Relaxed crystal structures

In2TeS5 (P1), relaxed in r2SCAN+rVV10:
{"group": "P1", "cell": {"a": 6.708, "b": 6.809, "c": 6.78, "alpha": 112.81, "beta": 98.18, "gamma": 120.93}, "sites": [["In", "1a", 0, 0, 0], ["In", "1a", 0.2799, 0.6276, 0.8817], ["Te", "1a", 0.0025, 0.5732, 0.2922], ["S", "1a", 0.2342, 0.4301, 0.4095], ["S", "1a", 0.239, 0.9212, 0.7754], ["S", "1a", 0.3258, 0.9517, 0.2963], ["S", "1a", 0.6328, 0.6148, 0.9713], ["S", "1a", 0.8805, 0.2384, 0.8499]]}

Cu2TeS (P-4m2), relaxed in r2SCAN+rVV10:
{"group": "P-4m2", "cell": {"a": 3.791, "c": 5.668}, "sites": [["Cu", "2g", 0, 0.5, 0.2966], ["Te", "1a", 0, 0, 0], ["S", "1c", 0.5, 0.5, 0.5]]}
